Relaxed structures from a DFT study of an O dangling bond (backed by one Hf) near the interface of amorphous HfO2 on monolayer WSe2

They can include metastable forms and reference structures, such as a clean host or a free molecule. Learned potentials proposed many of the starting structures, and made any amorphous part.

A periodic cell (H15Hf100O208Se64W32, charge -1), relaxed in HSE06+D3(BJ):
419
Lattice="13.1978 11.4296 0 -13.1978 11.4296 0 0 0 20.1295" pbc="T T T"
Se -4.559 17.845 1.548
Se -2.874 3.531 1.569
Se 0.387 3.534 1.605
Se 3.649 3.51 1.627
Se -4.548 6.42 1.555
Se -1.238 6.395 1.594
Se 2.015 6.405 1.623
Se 5.278 6.394 1.585
Se -9.55 9.296 1.622
Se -6.189 9.281 1.582
Se -2.882 9.269 1.593
Se 0.389 9.257 1.618
Se 3.635 9.293 1.637
Se 6.992 9.28 1.582
Se 10.306 9.268 1.582
Se -11.181 12.102 1.636
Se -7.882 12.13 1.621
Se -4.534 12.106 1.568
Se -1.241 12.106 1.607
Se 2.013 12.097 1.64
Se 5.305 12.132 1.623
Se 8.656 12.111 1.562
Se 11.954 12.116 1.605
Se 3.648 14.939 1.62
Se -6.226 14.959 1.556
Se -2.875 14.953 1.564
Se 0.387 14.955 1.596
Se 6.975 14.962 1.551
Se -1.247 17.825 1.571
Se 2.022 17.834 1.605
Se 5.289 17.827 1.577
Se 0.389 20.69 1.604
W -6.21 5.449 3.184
W -2.904 5.442 3.212
W -7.87 8.329 3.207
W -4.549 8.317 3.221
W 5.319 8.326 3.215
W 8.643 8.315 3.212
W -6.19 11.18 3.232
W 7.002 11.182 3.227
W 10.291 11.167 3.239
W -4.548 14.022 3.2
W 5.334 14.044 3.249
W 8.649 14.023 3.199
W -6.214 16.878 3.187
W -2.907 16.871 3.2
W 0.37 16.871 3.239
W 3.656 16.86 3.24
W -1.264 19.722 3.238
W -1.264 2.586 3.258
W 2.013 2.573 3.283
W 0.371 5.437 3.262
W 3.653 5.429 3.252
W -1.258 8.294 3.256
W 2.023 8.307 3.283
W -12.82 11.15 3.283
W -9.523 11.169 3.289
W -2.898 11.169 3.251
W 0.377 11.15 3.296
W 3.667 11.172 3.297
W -7.863 14.04 3.253
W -1.264 14.009 3.253
W 2.014 14.001 3.281
W 2.03 19.736 3.265
Se -4.566 6.393 4.841
Se 5.336 6.405 4.827
Se -6.171 14.994 4.846
Se 7.025 14.997 4.844
Se -4.565 17.824 4.836
Se 5.337 17.837 4.82
Se 0.363 3.544 4.925
Se 3.666 3.534 4.911
Se -2.93 3.552 4.878
Se -1.286 6.388 4.909
Se 2.01 6.388 4.909
Se -9.499 9.244 4.913
Se 0.371 9.244 4.943
Se 3.696 9.248 4.925
Se -6.208 9.262 4.868
Se -2.914 9.257 4.902
Se 6.988 9.264 4.863
Se 10.281 9.253 4.887
Se -11.176 12.102 4.946
Se -7.826 12.141 4.912
Se -4.549 12.138 4.885
Se -1.267 12.116 4.939
Se 5.371 12.146 4.91
Se 8.645 12.136 4.879
Se 11.919 12.114 4.919
Se -2.926 14.983 4.873
Se 0.361 14.983 4.909
Se 3.666 14.97 4.906
Se -1.284 17.816 4.889
Se 2.01 17.818 4.891
Se 0.371 20.664 4.92
Se 2.013 12.107 4.963
H -7.322 6.568 7.029
H 5.822 6.701 7.056
H 2.836 5.726 7.186
H 2.819 17.089 7.225
H -4.764 7 7.337
O -7.749 14.9 7.262
O 5.46 14.865 7.272
H -4.709 18.511 7.326
O 0.175 10.803 7.51
H 0.361 0.354 7.561
O 3.55 6.118 7.698
O 1.08 13.76 7.68
O 3.545 17.501 7.701
O 0.14 22.281 7.707
O 0.936 2.094 7.776
O -2.232 2.544 7.806
O -2.202 13.936 7.804
O -7.02 6.246 7.887
O 6.147 6.34 7.888
O -4.846 7.702 7.99
O 8.404 7.763 8.001
Hf 5.977 13.143 8.072
Hf -7.24 13.196 8.098
O -10.405 9.423 8.194
O 2.867 9.382 8.159
O 4.043 12.39 8.247
O -9.185 12.428 8.266
O -5.234 12.799 8.44
O 7.984 12.769 8.431
O -0.134 5.063 8.485
O 1.037 7.687 8.493
O -0.106 16.484 8.497
Hf -0.518 3.186 8.612
Hf -0.47 14.601 8.564
O 1.061 19.088 8.57
Hf 4.987 4.749 8.718
Hf 5.02 16.116 8.756
O -1.307 8.618 8.885
Hf 0.613 9.766 8.896
O 6.046 11.136 8.92
O -7.179 11.208 8.941
O -1.257 20.058 8.909
O -2.545 6.376 9.018
Hf 2.412 13.337 9.018
O -2.531 17.828 9.018
O 3.169 3.813 9.12
Hf 2.948 7.559 9.115
Hf -10.812 13.342 9.092
Hf 3.044 18.984 9.083
Hf 0.681 21.072 9.1
O -8.151 8.644 9.212
O 3.195 15.273 9.203
Hf -3.224 8.234 9.289
O 5.028 8.527 9.343
Hf -9.122 10.526 9.272
Hf 4.086 10.479 9.267
Hf -3.279 13.455 9.314
Hf 9.924 13.455 9.328
Hf -3.191 19.692 9.332
Hf -0.459 6.747 9.533
Hf -6.44 7.475 9.472
Hf 6.826 7.509 9.491
Hf -0.483 18.133 9.537
O -4.439 15.174 9.601
O 8.774 15.153 9.607
O -3.356 11.203 9.687
O 9.871 11.216 9.692
O 5.816 14.275 9.698
O -7.38 14.374 9.699
O -5.128 9.183 9.826
O -11.096 11.415 9.83
O 2.121 11.418 9.77
O 8.129 9.206 9.881
Hf -5.398 11.222 9.863
Hf 7.81 11.235 9.88
O 4.388 17.761 10.1
O -1.397 1.334 10.188
O 0.853 2.964 10.222
O 4.028 6.029 10.237
O 0.805 14.265 10.204
O 6.55 16.78 10.231
O -6.738 16.962 10.183
O -1.904 3.627 10.333
O -1.522 12.757 10.287
O -1.909 15.073 10.301
Hf -3.286 5.185 10.577
O 1.606 6.262 10.59
O 2.331 9.034 10.636
Hf -3.279 16.608 10.584
O 1.855 17.63 10.608
O 2.282 20.459 10.63
O -4.419 7.022 10.719
O -4.383 18.474 10.739
O -0.184 10.602 10.866
O -0.147 21.969 10.923
Hf 2.38 4.394 10.986
Hf -5.895 14.736 11.027
Hf 7.283 14.768 11.026
O -4.833 12.869 11.082
O 8.373 12.869 11.075
O -9.999 13.583 11.111
O 3.175 13.571 11.104
Hf 2.305 15.673 11.052
O -0.096 8.017 11.216
O -2.737 8.976 11.197
O -0.025 19.384 11.177
O -2.679 20.417 11.239
O -8.884 10.767 11.339
O 4.364 10.775 11.318
Hf -2.073 11.077 11.324
Hf 11.175 11.14 11.283
O -1.655 6.071 11.385
O -1.636 17.503 11.378
O -6.803 7.854 11.557
O 6.386 7.853 11.601
O -6.121 10.492 11.683
O 7.09 10.496 11.706
Hf -0.538 2.659 11.781
Hf 1.625 10.979 11.762
Hf -0.633 14.023 11.777
Hf 5.214 6.074 11.899
Hf -11.52 10.934 11.851
Hf 5.278 17.499 11.901
Hf -4.743 8.732 12.047
O -4.371 4.342 12.11
Hf 1.71 7.753 12.108
Hf 8.466 8.771 12.094
O -4.361 15.782 12.104
Hf 1.778 19.109 12.118
O -6.926 13.323 12.284
O 6.292 13.326 12.309
O 3.776 16.161 12.303
O 0.899 4.231 12.389
O 3.762 4.685 12.401
Hf -8.829 12.707 12.406
Hf 4.385 12.684 12.373
O 0.799 15.604 12.36
O 3.815 7.791 12.519
O -6.866 15.873 12.513
O 3.856 19.237 12.497
Hf -7.899 9.371 12.607
Hf 5.28 9.374 12.605
O 0.729 12.657 12.625
O 11.241 12.711 12.628
O 6.299 15.836 12.595
O 0.745 1.218 12.652
Hf -1.497 7.625 12.656
Hf -1.466 19.069 12.653
O -1.956 12.624 12.76
O 9.381 10.648 12.907
O -3.834 10.653 12.881
O 1.332 9.504 13.144
Hf -5.571 11.942 13.116
Hf 7.647 11.95 13.137
O 1.386 20.852 13.175
O -1.387 3.694 13.338
O -10.264 11.584 13.333
O 2.918 11.595 13.271
O -1.504 15.11 13.292
O -3.449 8.04 13.503
O 0.462 18.383 13.519
O 0.455 7.067 13.597
O -7.601 11.289 13.618
O 5.587 11.288 13.618
O -3.439 19.51 13.553
O -6.025 8.92 13.684
O 7.151 8.949 13.723
O -1.289 9.504 13.659
O -4.654 13.683 13.775
O 8.61 13.662 13.795
O -1.205 20.863 13.757
O 3.682 13.905 13.93
Hf 7.886 15.634 13.941
Hf -5.353 15.662 13.921
O -9.519 13.885 13.984
Hf 0.056 5.031 14.139
O -5.178 6.202 14.116
O 5.236 6.289 14.08
Hf -0.065 16.42 14.082
O -1.794 17.622 14.138
O -5.221 17.657 14.127
O 5.304 17.75 14.058
Hf -2.619 2.369 14.223
O -1.739 6.173 14.157
Hf -2.694 13.797 14.26
Hf 4.279 4.337 14.425
Hf 1.864 12.959 14.404
Hf 4.372 15.757 14.369
Hf -11.336 12.946 14.454
O 2.692 5.567 14.619
O -8.33 8.991 14.635
O 4.809 9.003 14.637
O 2.817 16.992 14.591
Hf 10.311 9.947 14.788
Hf -2.948 10.009 14.759
O 0.622 14.503 14.792
O 0.681 3.105 14.853
Hf 0.347 9.417 15.026
Hf -6.511 7.539 15.089
Hf 6.613 7.548 15.084
O -5.519 11.362 15.108
O 7.656 11.452 15.139
O 10.511 11.984 15.129
O -6.957 15.274 15.065
O 6.296 15.285 15.11
O -3.603 15.684 15.148
Hf 0.409 20.765 15.135
O -3.58 4.229 15.158
Hf -3.419 6.479 15.168
Hf 3.49 7.284 15.236
Hf -3.464 17.912 15.19
Hf 3.583 18.699 15.245
O -3.014 12.056 15.315
O -11.975 11.236 15.449
O 1.233 11.243 15.409
Hf -7.557 10.731 15.563
Hf 5.616 10.762 15.566
O 2.034 8.572 15.759
O 2.227 20.074 15.764
O -3.023 8.345 15.937
O -1.261 10.319 16.002
O -2.975 19.718 16.016
O -1.705 2.59 16.108
O -1.727 14.003 16.107
O -0.085 16.56 16.088
O -0.043 5.166 16.17
O -1.226 21.59 16.176
O -7.94 7.098 16.42
O 5.169 7.124 16.412
O 2.262 13.513 16.433
O 2.288 2.064 16.479
O 4.231 3.964 16.534
O -5.21 6.847 16.453
O 7.929 6.927 16.454
O 4.254 15.37 16.489
O -6.492 9.365 16.606
O 6.629 9.397 16.64
O -0.016 19.269 16.644
O -7.117 12.564 16.655
O 6.048 12.565 16.708
O -9.161 11.075 16.82
O 3.998 11.096 16.808
Hf 0.233 3.202 16.912
O -0.333 8.006 16.857
Hf -4.884 12.192 16.937
O -5.065 14.269 16.876
O 8.115 14.278 16.936
Hf 0.219 14.629 16.861
O 9.559 10.629 16.987
Hf 8.233 12.197 17.021
O -2.976 5.81 17.093
O 2.934 6.592 17.069
Hf -1.816 11.986 17.145
Hf 11.415 11.981 17.057
Hf -7.003 14.787 17.055
Hf 6.191 14.831 17.103
O -3.096 17.251 17.14
O 3.024 17.999 17.073
O -3.572 10.593 17.201
Hf -3.11 3.698 17.261
Hf -3.107 15.149 17.291
Hf -11.249 11.565 17.405
Hf 1.926 11.59 17.376
O 0.077 1.163 17.586
O 0.072 12.61 17.58
Hf 1.653 7.998 17.822
Hf -2.374 8.891 17.796
Hf -0.751 17.605 17.812
Hf 1.764 19.418 17.807
Hf -0.832 6.099 17.919
O 9.956 13.056 17.933
Hf -2.608 20.409 17.884
O -3.232 13.107 18.009
Hf 3.195 14.564 18.035
O -6.754 16.563 18.001
Hf 3.21 3.092 18.082
O -1.293 15.57 18.123
O 6.471 16.567 18.068
O -1.304 4.073 18.176
Hf 4.693 6.456 18.213
Hf 4.778 17.906 18.239
Hf -5 6.437 18.333
O 1.386 9.953 18.276
O 1.409 15.219 18.308
Hf -5.082 17.824 18.309
O 1.396 21.352 18.266
O 1.417 3.732 18.383
Hf -8.105 11.919 18.428
Hf 5.029 11.949 18.445
O -5.879 11.481 18.547
O -4.311 8.37 18.617
Hf -6.089 9.432 18.558
Hf 6.947 9.401 18.607
O 7.284 11.446 18.613
O 8.785 8.391 18.681
O -1.422 10.522 18.696
O -7.972 13.997 18.656
O 5.192 14.015 18.676
O 11.548 10.623 18.765
O -10.076 12.541 18.791
O 3.076 12.584 18.762
O -1.828 18.928 18.818
O -4.174 4.577 18.944
O 0.795 6.605 18.884
O -1.939 7.384 18.94
O -6.7 7.493 18.925
O 6.403 7.455 18.931
H -0.473 10.398 18.867
O 0.831 18.044 18.853
O 3.564 8.049 18.951
O -4.238 15.983 18.956
O 3.664 19.503 18.955
H -0.736 21.908 19.041
O 3.607 4.95 19.144
O 3.637 16.392 19.126
H 2.687 5.256 19.244
H -9.029 8.903 19.165
H 4.037 8.882 19.187
O -7.91 10.084 19.178
O 5.17 10.102 19.198
H 2.725 16.724 19.213
H -4.753 15.399 19.519
H 8.491 15.436 19.505
